Relaxed surfaces of ScZr5Mg6N12 (P2/m)

Miller indices refer to the conventional cell with roughly a = 5.6 Å, b = 9.6 Å, c = 5.4 Å, beta = 109.9°. A slab's termination, or an adsorbate's site, needn't be the most stable one. Unless it was free, the lattice is the bulk crystal's, which may come from another functional.

A (131) slab (24 Mg, 48 N, 4 Sc and 20 Zr atoms), relaxed in r2SCAN:
96
Lattice="9.0012 0 0 4.2866 13.5029 0 0 0 21.8314" pbc="T T F"
N 4.67 0.169 7.517
N 2.383 2.421 7.526
N 9.107 4.659 7.53
N 6.792 6.923 7.544
N 4.523 9.174 7.522
N 11.238 11.422 7.523
N 0.081 0.081 7.564
Zr 6.838 0.098 7.588
Mg 2.411 0.179 7.599
N 6.8 2.334 7.574
Zr 4.553 2.377 7.606
Mg 9.125 2.431 7.603
Zr 2.257 4.614 7.596
N 4.512 4.582 7.565
Mg 6.846 4.696 7.624
N 2.252 6.83 7.599
Sc 8.992 6.839 7.584
Mg 4.558 6.881 7.629
Zr 6.717 9.056 7.585
N 8.93 9.106 7.589
Mg 11.262 9.143 7.602
Zr 4.415 11.339 7.594
N 6.65 11.34 7.578
Mg 8.985 11.403 7.602
N 6.924 0.172 9.697
N 4.64 2.42 9.701
N 2.335 4.681 9.714
N 6.78 9.176 9.709
N 4.494 11.419 9.703
N 2.369 0.124 9.823
Zr 0.169 0.204 9.796
Mg 4.651 0.166 9.803
Mg 2.365 2.429 9.81
Zr 6.886 2.448 9.785
N 9.085 2.367 9.825
Sc 4.588 4.663 9.781
Mg 9.08 4.664 9.799
Zr 2.303 6.896 9.762
Mg 6.8 6.877 9.786
N 9.078 6.94 9.757
Mg 4.508 9.143 9.798
Zr 9.027 9.136 9.763
N 11.232 9.135 9.847
Zr 6.75 11.429 9.764
N 8.943 11.379 9.833
Mg 11.22 11.405 9.796
N 6.825 4.626 9.851
N 4.516 6.895 9.86
N 0.199 0.185 11.971
Mg 6.915 0.203 12.045
Mg 4.636 2.416 12.033
N 6.891 2.454 11.98
Mg 2.35 4.65 12.021
Zr 6.829 4.631 12.046
N 4.631 4.712 12.007
Zr 4.546 6.876 12.036
Mg 9.065 6.914 12.028
N 2.346 6.955 12.008
Mg 6.783 9.177 12.035
N 9.059 9.203 11.999
Mg 4.493 11.44 12.034
N 6.77 11.448 11.984
N 4.638 0.139 12.074
Zr 2.412 0.183 12.07
N 2.379 2.399 12.118
Sc 9.128 2.416 12.051
N 9.076 4.659 12.131
N 6.792 6.907 12.135
N 4.507 9.164 12.128
Zr 11.252 9.153 12.067
Zr 8.975 11.447 12.068
N 11.223 11.406 12.122
Mg 0.157 0.198 14.202
N 2.463 0.249 14.233
Sc 4.724 0.24 14.247
Mg 6.87 2.384 14.208
Zr 2.458 2.465 14.235
Mg 4.591 4.649 14.228
Zr 9.163 4.703 14.225
Mg 2.304 6.901 14.232
Zr 6.878 6.982 14.243
Zr 4.586 9.244 14.238
Mg 9.017 9.179 14.229
Mg 6.741 11.439 14.23
N 9.072 11.477 14.242
Zr 11.285 11.527 14.246
N 6.924 0.157 14.287
N 4.609 2.42 14.301
N 9.204 2.498 14.266
N 2.331 4.658 14.305
N 6.916 4.746 14.257
N 9.046 6.91 14.315
N 4.633 6.998 14.268
N 6.764 9.16 14.309
N 11.352 9.242 14.253
N 4.478 11.408 14.31

A (131) slab with F added as an adsorbate (1 F, 24 Mg, 48 N, 4 Sc and 20 Zr atoms), relaxed in r2SCAN with the first 48 atoms held:
97
Lattice="9.0012 0 0 4.2866 13.5029 0 0 0 21.8314" pbc="T T F"
N 0.081 0.081 6.314
Zr 6.838 0.098 6.338
Mg 2.411 0.179 6.349
N 4.67 0.169 6.267
N 6.8 2.334 6.324
N 2.383 2.421 6.276
Zr 2.257 4.614 6.346
N 4.512 4.582 6.315
N 9.107 4.659 6.28
N 2.252 6.83 6.349
Sc 8.992 6.839 6.334
N 6.792 6.923 6.294
Zr 6.717 9.056 6.335
N 8.93 9.106 6.339
N 4.523 9.174 6.272
Zr 4.415 11.339 6.344
N 6.65 11.34 6.328
N 11.238 11.422 6.273
Zr 4.553 2.377 6.356
Mg 9.125 2.431 6.353
Mg 6.846 4.696 6.374
Mg 4.558 6.881 6.379
Mg 11.262 9.143 6.352
Mg 8.985 11.403 6.352
N 6.924 0.172 8.447
Zr 0.169 0.204 8.546
N 4.64 2.42 8.451
Zr 6.886 2.448 8.535
N 2.335 4.681 8.464
Sc 4.588 4.663 8.531
Mg 9.08 4.664 8.549
Zr 2.303 6.896 8.512
Mg 6.8 6.877 8.536
N 9.078 6.94 8.507
Mg 4.508 9.143 8.548
Zr 9.027 9.136 8.513
N 6.78 9.176 8.459
N 4.494 11.419 8.453
Zr 6.75 11.429 8.514
Mg 11.22 11.405 8.546
N 2.369 0.124 8.573
Mg 4.651 0.166 8.553
Mg 2.365 2.429 8.56
N 9.085 2.367 8.575
N 6.825 4.626 8.601
N 4.516 6.895 8.61
N 11.232 9.135 8.597
N 8.943 11.379 8.583
N 0.201 0.189 10.718
N 6.89 2.454 10.728
N 4.634 4.708 10.75
N 9.054 9.21 10.742
N 6.766 11.448 10.735
N 4.636 0.14 10.82
Zr 2.413 0.179 10.818
Mg 6.917 0.197 10.796
Mg 4.635 2.419 10.782
Sc 9.129 2.421 10.798
Zr 6.817 4.642 10.794
Mg 2.364 4.662 10.775
Zr 4.556 6.942 10.801
Mg 9.069 6.933 10.782
N 2.349 6.959 10.763
N 4.49 9.143 10.817
Mg 6.738 9.189 10.816
Zr 11.323 9.166 10.831
Mg 4.504 11.396 10.814
Zr 8.981 11.426 10.817
N 2.379 2.399 10.867
N 9.078 4.661 10.878
N 6.796 6.907 10.886
N 11.222 11.412 10.873
Mg 0.157 0.188 12.95
Sc 4.722 0.233 12.995
N 6.923 0.16 13.031
N 2.463 0.251 12.979
N 4.609 2.424 13.044
Mg 6.867 2.385 12.955
Zr 2.457 2.466 12.986
N 9.207 2.497 13.011
N 2.331 4.657 13.049
Mg 4.59 4.666 12.974
N 6.924 4.741 13.003
Zr 9.159 4.709 12.972
Mg 2.303 6.903 12.993
N 4.645 6.963 13.006
Zr 6.873 6.992 13.001
N 6.76 9.155 13.04
Mg 9.025 9.179 12.976
N 11.32 9.255 12.999
N 4.47 11.408 13.037
Mg 6.731 11.427 12.98
N 9.07 11.486 12.987
Zr 11.288 11.521 13.004
N 9.047 6.909 13.055
Zr 4.57 9.235 13.319
F 4.488 9.147 15.271

A (131) slab with F added as an adsorbate (1 F, 24 Mg, 48 N, 4 Sc and 20 Zr atoms), relaxed in r2SCAN with the first 48 atoms held:
97
Lattice="9.0012 0 0 4.2866 13.5029 0 0 0 21.8314" pbc="T T F"
N 0.081 0.081 6.314
Zr 6.838 0.098 6.338
Mg 2.411 0.179 6.349
N 4.67 0.169 6.267
N 6.8 2.334 6.324
N 2.383 2.421 6.276
Zr 2.257 4.614 6.346
N 4.512 4.582 6.315
N 9.107 4.659 6.28
N 2.252 6.83 6.349
Sc 8.992 6.839 6.334
N 6.792 6.923 6.294
Zr 6.717 9.056 6.335
N 8.93 9.106 6.339
N 4.523 9.174 6.272
Zr 4.415 11.339 6.344
N 6.65 11.34 6.328
N 11.238 11.422 6.273
Zr 4.553 2.377 6.356
Mg 9.125 2.431 6.353
Mg 6.846 4.696 6.374
Mg 4.558 6.881 6.379
Mg 11.262 9.143 6.352
Mg 8.985 11.403 6.352
N 6.924 0.172 8.447
Zr 0.169 0.204 8.546
N 4.64 2.42 8.451
Zr 6.886 2.448 8.535
N 2.335 4.681 8.464
Sc 4.588 4.663 8.531
Mg 9.08 4.664 8.549
Zr 2.303 6.896 8.512
Mg 6.8 6.877 8.536
N 9.078 6.94 8.507
Mg 4.508 9.143 8.548
Zr 9.027 9.136 8.513
N 6.78 9.176 8.459
N 4.494 11.419 8.453
Zr 6.75 11.429 8.514
Mg 11.22 11.405 8.546
N 2.369 0.124 8.573
Mg 4.651 0.166 8.553
Mg 2.365 2.429 8.56
N 9.085 2.367 8.575
N 6.825 4.626 8.601
N 4.516 6.895 8.61
N 11.232 9.135 8.597
N 8.943 11.379 8.583
N 0.196 0.189 10.715
N 6.887 2.453 10.732
N 9.062 9.194 10.743
N 6.772 11.451 10.74
N 4.628 0.132 10.76
Zr 2.454 0.191 10.833
Mg 6.889 0.209 10.818
Mg 4.642 2.383 10.811
Sc 9.132 2.408 10.803
Mg 2.352 4.646 10.775
Zr 6.827 4.63 10.798
N 4.632 4.718 10.754
Zr 4.545 6.881 10.785
Mg 9.065 6.916 10.779
N 2.346 6.954 10.756
Mg 6.793 9.187 10.79
Zr 11.244 9.164 10.816
Mg 4.496 11.452 10.791
Zr 8.983 11.495 10.834
N 2.378 2.403 10.872
N 9.074 4.66 10.88
N 6.792 6.907 10.885
N 4.508 9.163 10.877
N 11.226 11.406 10.875
N 6.947 0.149 13.019
Mg 0.161 0.197 12.956
N 2.418 0.26 12.979
N 4.597 2.442 13.029
Mg 6.851 2.364 12.963
Zr 2.464 2.46 12.999
N 9.2 2.511 13.011
Mg 4.588 4.646 12.983
Zr 9.161 4.7 12.977
N 6.916 4.751 13.006
Mg 2.301 6.904 12.983
N 4.636 6.995 13.015
Zr 6.877 6.985 12.996
Zr 4.579 9.247 12.989
Mg 9.02 9.19 12.982
N 11.364 9.231 13.002
Mg 6.741 11.441 12.998
N 9.084 11.432 12.985
Zr 11.277 11.537 13.012
N 2.326 4.666 13.051
N 9.046 6.914 13.061
N 6.763 9.157 13.055
N 4.481 11.4 13.054
Sc 4.696 0.214 13.366
F 4.634 0.127 15.248

A (10-1) slab (12 Mg, 24 N, 2 Sc and 10 Zr atoms), relaxed in r2SCAN with the first 24 atoms held:
48
Lattice="6.3152 0 0 0 9.625 0 0 0 21.8179" pbc="T T F"
Sc 0.024 0 6.33
N 1.507 1.62 6.289
N 4.788 1.635 6.337
Zr 0.041 3.178 6.348
N 1.507 4.813 6.283
N 4.796 4.813 6.339
Zr 0.041 6.447 6.348
N 1.507 8.005 6.289
N 4.788 7.99 6.337
Mg 3.076 0 6.359
Mg 3.104 3.194 6.363
Mg 3.104 6.431 6.363
N 3.157 0 8.547
N 6.215 0 8.523
Mg 1.528 1.574 8.535
Zr 4.686 1.578 8.535
N 6.221 3.213 8.502
Mg 1.528 4.813 8.535
Zr 4.686 4.813 8.535
N 6.221 6.412 8.502
Zr 4.686 8.047 8.535
Mg 1.528 8.051 8.535
N 3.15 3.213 8.568
N 3.15 6.412 8.568
N 4.618 1.624 10.741
N 4.618 4.813 10.741
N 4.618 8.001 10.741
Sc 3.092 0 10.792
Mg 6.228 0 10.777
Zr 3.106 3.18 10.793
Mg 6.235 3.2 10.787
Zr 3.106 6.445 10.793
Mg 6.235 6.425 10.787
N 1.528 1.617 10.874
N 1.522 4.813 10.87
N 1.528 8.008 10.874
N 2.975 0 13.016
N 6.256 0 13.039
Zr 1.426 1.592 12.97
Mg 4.662 1.583 12.955
N 2.982 3.213 12.991
Zr 1.409 4.813 12.977
Mg 4.666 4.813 12.972
N 2.982 6.412 12.991
Zr 1.426 8.033 12.97
Mg 4.662 8.042 12.955
N 6.26 3.209 13.059
N 6.26 6.416 13.059

A (10-1) slab (12 Mg, 24 N, 2 Sc and 10 Zr atoms), relaxed in r2SCAN with the first 24 atoms held:
48
Lattice="6.3152 0 0 0 9.625 0 0 0 21.8179" pbc="T T F"
N 2.941 0 6.311
N 6.236 0 6.294
N 2.945 3.212 6.336
N 6.239 3.209 6.276
N 2.945 6.413 6.336
N 6.239 6.416 6.276
Zr 1.401 1.592 6.367
Mg 4.633 1.583 6.381
Zr 1.381 4.813 6.359
Mg 4.636 4.813 6.37
Zr 1.401 8.033 6.367
Mg 4.633 8.042 6.381
Sc 3.056 0 8.533
Mg 6.214 0 8.533
N 1.517 1.62 8.498
Zr 3.056 3.177 8.533
Mg 6.214 3.198 8.533
N 1.517 4.813 8.499
Zr 3.056 6.448 8.533
Mg 6.214 6.427 8.533
N 1.517 8.005 8.498
N 4.594 1.62 8.568
N 4.595 4.813 8.567
N 4.594 8.005 8.568
N 3.124 3.215 10.736
N 3.124 6.41 10.736
N 3.132 0 10.754
N 6.193 0 10.822
Mg 1.502 1.57 10.79
Zr 4.651 1.572 10.788
Mg 1.503 4.813 10.789
Zr 4.637 4.813 10.793
Mg 1.502 8.055 10.79
Zr 4.651 8.053 10.788
N 6.213 3.211 10.867
N 6.213 6.414 10.867
Mg 3.048 0 12.971
Sc 6.311 0 13
N 1.483 1.617 13.04
N 4.752 1.633 12.987
Zr 0.012 3.178 12.986
Mg 3.074 3.193 12.969
N 4.759 4.813 12.989
Zr 0.012 6.447 12.986
Mg 3.074 6.432 12.969
N 1.483 8.008 13.04
N 4.752 7.992 12.987
N 1.481 4.813 13.052

A (10-1) slab with F added as an adsorbate (1 F, 12 Mg, 24 N, 2 Sc and 10 Zr atoms), relaxed in r2SCAN with the first 24 atoms held:
49
Lattice="6.3152 0 0 0 9.625 0 0 0 21.8179" pbc="T T F"
Sc 0.024 0 6.33
N 1.507 1.62 6.289
N 4.788 1.635 6.337
Zr 0.041 3.178 6.348
N 1.507 4.813 6.283
N 4.796 4.813 6.339
Zr 0.041 6.447 6.348
N 1.507 8.005 6.289
N 4.788 7.99 6.337
Mg 3.076 0 6.359
Mg 3.104 3.194 6.363
Mg 3.104 6.431 6.363
N 3.157 0 8.547
N 6.215 0 8.523
Mg 1.528 1.574 8.535
Zr 4.686 1.578 8.535
N 6.221 3.213 8.502
Mg 1.528 4.813 8.535
Zr 4.686 4.813 8.535
N 6.221 6.412 8.502
Zr 4.686 8.047 8.535
Mg 1.528 8.051 8.535
N 3.15 3.213 8.568
N 3.15 6.412 8.568
N 4.614 1.62 10.734
N 4.616 4.813 10.749
N 4.614 8.005 10.734
Sc 3.094 0 10.794
Mg 6.224 0 10.779
Zr 3.05 3.218 10.803
Mg 6.244 3.237 10.817
N 1.553 4.812 10.801
Zr 3.049 6.407 10.803
Mg 6.243 6.388 10.817
N 1.523 1.613 10.876
N 1.523 8.012 10.876
N 2.965 0 13.01
N 6.251 0 13.033
Zr 1.422 1.597 12.98
Mg 4.653 1.601 12.951
N 2.993 3.183 12.984
N 6.268 3.211 13.036
Mg 4.679 4.813 12.983
N 2.992 6.442 12.984
N 6.268 6.415 13.035
Zr 1.421 8.028 12.98
Mg 4.653 8.024 12.951
Zr 1.437 4.812 13.314
F 1.583 4.816 15.256

A (10-1) slab with F added as an adsorbate (1 F, 12 Mg, 24 N, 2 Sc and 10 Zr atoms), relaxed in r2SCAN with the first 24 atoms held:
49
Lattice="6.3152 0 0 0 9.625 0 0 0 21.8179" pbc="T T F"
N 2.941 0 6.311
N 6.236 0 6.294
N 2.945 3.212 6.336
N 6.239 3.209 6.276
N 2.945 6.413 6.336
N 6.239 6.416 6.276
Zr 1.401 1.592 6.367
Mg 4.633 1.583 6.381
Zr 1.381 4.813 6.359
Mg 4.636 4.813 6.37
Zr 1.401 8.033 6.367
Mg 4.633 8.042 6.381
Sc 3.056 0 8.533
Mg 6.214 0 8.533
N 1.517 1.62 8.498
Zr 3.056 3.177 8.533
Mg 6.214 3.198 8.533
N 1.517 4.813 8.499
Zr 3.056 6.448 8.533
Mg 6.214 6.427 8.533
N 1.517 8.005 8.498
N 4.594 1.62 8.568
N 4.595 4.813 8.567
N 4.594 8.005 8.568
N 3.137 -0.001 10.75
N 3.128 3.215 10.742
N 3.128 6.42 10.729
Mg 1.495 1.609 10.819
Zr 4.708 1.606 10.805
N 6.19 3.214 10.8
Mg 1.497 4.777 10.816
Zr 4.695 4.78 10.805
Mg 1.504 8.056 10.794
Zr 4.644 8.054 10.792
N 6.201 9.623 10.825
N 6.217 6.419 10.869
Mg 3.056 0.025 12.976
N 1.476 1.619 13.019
N 4.733 1.607 12.977
Mg 3.062 3.194 12.982
N 1.477 4.817 13.022
N 4.746 4.846 12.98
Zr 0.016 6.439 12.997
Mg 3.082 6.418 12.97
N 1.488 8.009 13.033
N 4.763 7.996 12.985
Sc 0 9.624 13.013
Zr 6.303 3.176 13.314
F 6.178 3.222 15.258
